Relaxed structures from a DFT study of these cases:
- interstitial F in IrAl (Pm-3m)
- a neutral Al vacancy in IrAl (Pm-3m)
- F trapped at a vacancy of Al in IrAl (Pm-3m)
- a neutral Ir vacancy in IrAl (Pm-3m)
- F trapped at a vacancy of Ir in IrAl (Pm-3m)
- F migration by the interstitial mechanism in IrAl (Pm-3m)

They can include metastable forms, forms that only their symmetry keeps from distorting, and reference structures, such as a clean host or a free molecule. Many lattices were held, and may come from another functional. Learned potentials proposed many of the starting structures, and made any amorphous part.

A supercell (54 Al, 1 F and 54 Ir atoms), relaxed in r2SCAN:
109
Lattice="8.9813 0 8.9813 0 8.9813 8.9813 -8.9813 0 8.9813" pbc="T T T"
Ir -0.003 0.029 3.001
Ir -0.219 2.994 3.282
Al 1.499 1.545 4.49
Al -1.555 1.47 4.558
Ir 2.991 0.001 5.989
Ir -3.004 2.994 6.011
Ir 2.998 2.994 6.017
Ir 0.005 5.989 5.995
Ir -0.002 2.994 6.087
Al -4.463 1.49 7.472
Al -1.484 1.492 7.505
Al 1.499 1.497 7.497
Al 4.479 1.496 7.484
Al -1.484 4.495 7.505
Al 1.499 4.491 7.497
Ir -5.829 2.994 8.894
Ir 5.987 0.005 8.983
Ir -2.925 2.994 8.991
Ir 0.021 2.994 9.006
Ir 2.979 2.994 8.988
Ir 5.912 2.994 8.966
Ir -2.981 5.997 8.985
Ir 0.007 6.002 8.985
Al -7.374 1.287 10.479
Al -4.46 1.516 10.478
Al -1.475 1.49 10.478
Al 1.5 1.495 10.478
Al 4.481 1.503 10.478
Al 7.481 1.561 10.477
Al -4.46 4.472 10.478
Al -1.475 4.497 10.478
Al 1.5 4.493 10.478
Al 4.481 4.485 10.478
Al -1.484 7.507 10.478
Al 1.493 7.481 10.478
Ir 5.987 0.005 11.974
Ir -2.926 2.994 11.966
Ir 0.02 2.994 11.951
Ir 2.979 2.994 11.969
Ir 5.913 2.994 11.991
Ir -5.956 6.002 11.999
Ir -2.981 5.997 11.972
Ir 0.007 6.002 11.972
Ir 2.994 5.992 11.974
Ir 5.987 5.983 11.974
Ir 3.025 8.967 11.999
Ir -5.829 2.994 12.063
Al -4.463 1.489 13.485
Al -1.484 1.492 13.451
Al 1.499 1.497 13.46
Al 4.479 1.496 13.473
Al -7.482 4.442 13.472
Al -4.463 4.499 13.485
Al -1.484 4.496 13.451
Al 1.499 4.491 13.46
Al 4.479 4.492 13.473
Al 7.427 4.518 13.54
Al -4.485 7.502 13.476
Al -1.488 7.489 13.469
Al 1.494 7.493 13.471
Al 4.496 7.468 13.475
Ir -3.004 2.994 14.945
Ir -0.003 2.994 14.869
Ir 2.998 2.994 14.94
Ir 2.991 0.001 14.968
Ir -5.99 5.987 14.97
Ir -2.997 5.998 14.956
Ir 0.005 5.99 14.961
Ir 2.991 5.987 14.968
Ir 5.984 5.997 14.981
Ir -2.997 8.972 14.981
Ir 0.005 8.98 14.977
Ir 5.984 8.971 14.956
Al -1.556 1.469 16.397
Al -1.556 4.519 16.397
Al 1.498 1.547 16.467
Al 1.499 4.441 16.467
Al -4.502 4.492 16.465
Al 4.518 4.498 16.453
Al -7.487 7.493 16.467
Al -4.485 7.469 16.463
Al -1.488 7.48 16.468
Al 1.494 7.476 16.467
Al 4.496 7.501 16.463
Al 7.493 7.489 16.468
Ir -0.222 2.994 17.672
Ir 3.025 6.002 17.94
Ir -5.957 8.967 17.94
Ir -0.004 0.028 17.954
Ir -5.988 5.992 17.965
Ir -2.995 5.983 17.964
Ir -0.004 5.959 17.954
Ir -2.981 8.972 17.967
Ir 0.007 8.967 17.966
Ir 2.994 8.977 17.965
F 1.111 2.996 19.459
Al -1.5 4.426 19.459
Al 1.609 4.702 19.46
Al -4.481 7.479 19.46
Al -1.484 7.463 19.46
Al 1.494 7.489 19.46
Al 4.501 7.49 19.46
Ir -0.003 5.959 20.964
Ir -2.981 8.972 20.953
Ir 0.007 8.967 20.953
Ir 2.994 8.977 20.955
Al -1.488 7.48 22.451
Al 1.494 7.476 22.452
Ir 0.005 8.979 23.943

A supercell (53 Al, 1 F and 54 Ir atoms), relaxed in r2SCAN:
108
Lattice="8.9813 0 8.9813 0 8.9813 8.9813 -8.9813 0 8.9813" pbc="T T T"
Al -1.429 1.498 4.492
F 1.499 1.501 4.492
Ir -3.012 0.005 5.983
Ir -0.044 3.037 6.035
Al 1.496 1.497 7.421
Al -4.493 1.497 7.483
Al -1.489 1.497 7.477
Al 4.481 1.498 7.477
Al -1.488 4.482 7.476
Al 1.497 4.482 7.476
Ir -5.992 0.004 8.962
Ir -2.993 0.001 8.982
Ir 0.004 0.004 9.002
Ir 2.989 0.004 9.002
Ir 5.987 0.001 8.982
Ir -2.994 2.993 8.982
Ir 0.004 2.99 9.002
Ir 2.989 2.99 9.001
Ir 5.987 2.993 8.982
Ir -2.994 5.988 8.982
Ir 0.001 5.988 8.982
Ir 2.993 5.987 8.981
Al -7.485 1.496 10.544
Al -4.499 1.496 10.487
Al -1.495 1.497 10.481
Al 1.497 1.497 10.48
Al 4.488 1.497 10.481
Al 7.492 1.496 10.487
Al -4.5 4.482 10.489
Al -1.495 4.489 10.481
Al 1.497 4.489 10.481
Al 4.488 4.489 10.481
Al -1.487 7.495 10.489
Al 1.497 7.493 10.487
Ir -5.946 3.037 11.931
Ir -0.042 8.94 11.931
Ir -2.975 0.005 11.981
Ir 0.004 0.005 11.98
Ir 2.989 0.004 11.981
Ir 5.969 0.005 11.981
Ir -2.974 2.99 11.981
Ir 0.005 2.989 11.98
Ir 2.989 2.989 11.98
Ir 5.969 2.989 11.98
Ir -2.993 5.988 11.978
Ir 0.004 5.969 11.98
Ir 2.989 5.969 11.98
Ir 5.987 5.988 11.977
Al -4.559 1.496 13.472
Al -1.496 1.497 13.473
Al 1.497 1.497 13.473
Al 4.489 1.497 13.473
Al -7.485 4.423 13.474
Al -4.501 4.481 13.473
Al -1.494 4.489 13.473
Al 1.497 4.49 13.473
Al 4.488 4.488 13.473
Al 7.494 4.481 13.472
Al -4.493 7.487 13.473
Al -1.486 7.495 13.473
Al 4.48 7.495 13.472
Al 1.496 7.552 13.471
Ir -2.976 0.005 14.965
Ir 0.004 0.005 14.966
Ir 2.989 0.004 14.965
Ir -5.946 3.036 15.013
Ir -2.975 2.989 14.965
Ir 0.004 2.989 14.965
Ir 2.989 2.99 14.966
Ir 5.969 2.99 14.965
Ir -5.993 6.006 14.965
Ir -2.994 5.987 14.968
Ir 0.005 5.97 14.965
Ir 2.989 5.969 14.965
Ir 5.987 5.988 14.968
Ir -0.043 8.941 15.014
Ir 3.036 8.939 15.015
Al -1.495 1.497 16.465
Al 1.497 1.497 16.465
Al -4.501 4.481 16.456
Al -1.495 4.489 16.464
Al 1.497 4.489 16.464
Al 4.488 4.489 16.464
Al -7.485 7.487 16.464
Al -4.493 7.487 16.464
Al -1.487 7.494 16.456
Al 1.497 7.494 16.457
Al 4.48 7.495 16.457
Al 7.486 7.487 16.464
Ir 0.004 0.004 17.944
Ir 0.004 2.99 17.944
Ir 2.989 2.99 17.945
Ir -2.994 5.987 17.963
Ir 0.001 5.988 17.963
Ir 2.992 5.988 17.964
Al -1.487 4.481 19.471
Al 1.496 4.482 19.469
Al -4.5 7.493 19.469
Al -1.495 7.486 19.463
Al 1.497 7.487 19.463
Al 4.488 7.487 19.463
Ir -0.043 3.035 20.914
Ir -5.945 8.937 20.911
Ir 0.005 6.006 20.962
Ir 2.989 6.006 20.962
Al -1.494 7.487 22.454
Al 1.497 7.486 22.454
Ir 0.004 6.006 23.946

A supercell (54 Al, 1 F and 53 Ir atoms), relaxed in r2SCAN:
108
Lattice="8.9813 0 8.9813 0 8.9813 8.9813 -8.9813 0 8.9813" pbc="T T T"
Ir -3.001 0 3
Ir 2.964 0.001 2.965
Ir -0.001 2.985 2.987
Ir -0.046 0.006 3.136
Al -1.503 1.505 4.507
Al 1.492 1.49 4.49
Ir -2.989 0 5.991
Ir 2.996 0 5.986
Ir -2.993 2.998 5.989
Ir 0.002 2.994 5.99
Ir 2.993 2.991 5.989
Ir 0.006 -0.001 6.053
Al -4.474 1.502 7.478
Al -1.485 1.492 7.496
Al 1.497 1.492 7.495
Al 4.497 1.492 7.487
Al -1.495 4.489 7.484
Al 1.493 4.492 7.489
Ir -5.851 0.005 8.934
Ir -2.928 0 8.987
Ir 2.981 0 8.983
Ir 5.958 0 8.98
Ir -5.994 2.987 8.98
Ir -2.992 2.996 8.983
Ir 0.004 2.961 8.985
Ir 2.996 2.997 8.982
Ir 5.985 2.996 8.981
Ir -0.016 5.924 8.964
Ir -2.997 5.986 8.982
F 0.336 8.949 9.339
Al -7.598 1.388 10.364
Al 7.533 1.435 10.425
Al -1.444 7.55 10.42
Al 1.389 7.586 10.369
Al -4.492 1.488 10.473
Al -1.486 1.492 10.479
Al 1.496 1.492 10.478
Al 4.496 1.492 10.476
Al -4.494 4.486 10.474
Al -1.49 4.493 10.476
Al 1.487 4.501 10.47
Al 4.487 4.497 10.474
Ir -2.994 0 11.978
Ir 0.002 0 11.963
Ir 2.994 0 11.975
Ir -5.998 2.983 11.964
Ir -2.993 2.99 11.973
Ir 0.002 2.995 11.976
Ir 2.991 2.997 11.972
Ir 5.988 2.993 11.971
Ir -2.992 5.989 11.97
Ir -0.001 6 11.966
Ir 2.983 5.999 11.963
Al -4.497 1.488 13.465
Al -1.493 1.494 13.478
Al 1.494 1.493 13.476
Al 4.49 1.494 13.471
Al -7.49 4.485 13.468
Al -4.493 4.483 13.469
Al -1.489 4.492 13.469
Al 1.491 4.497 13.467
Al 4.488 4.5 13.469
Al 7.492 4.491 13.469
Al -4.491 7.488 13.471
Al -1.501 7.479 13.487
Al 1.491 7.494 13.47
Al 4.484 7.495 13.465
Ir -0.001 0 14.938
Ir -2.992 0 14.969
Ir 3.001 0 14.959
Ir -2.988 2.986 14.974
Ir 0.001 2.995 14.966
Ir 2.99 2.993 14.97
Ir -5.992 5.99 14.97
Ir -2.992 5.984 14.971
Ir 0.002 5.987 14.97
Ir 2.992 5.992 14.969
Ir 5.993 5.996 14.974
Al -1.417 1.422 16.544
Al 1.443 1.433 16.515
Al -4.493 4.491 16.47
Al -1.494 4.49 16.466
Al 1.493 4.488 16.47
Al 4.488 4.491 16.471
Al -4.476 7.481 16.461
Al -1.485 7.489 16.477
Al 1.497 7.489 16.476
Al 4.497 7.49 16.469
Al -7.542 7.552 16.517
Al 7.562 7.557 16.542
Ir -0.012 3.048 17.95
Ir -5.996 5.998 17.96
Ir -2.993 5.986 17.964
Ir 0.003 6.016 17.966
Ir 2.996 5.986 17.964
Ir 0.018 8.98 17.981
Al -1.49 4.488 19.457
Al 1.488 4.48 19.453
Al -4.493 7.496 19.453
Al -1.486 7.489 19.46
Al 1.496 7.489 19.459
Al 4.496 7.49 19.457
Ir -2.994 5.992 20.954
Ir 0.002 5.987 20.957
Ir 2.992 5.986 20.953
Al -1.493 7.488 22.459
Al 1.494 7.489 22.458
Ir 0.001 5.986 23.946
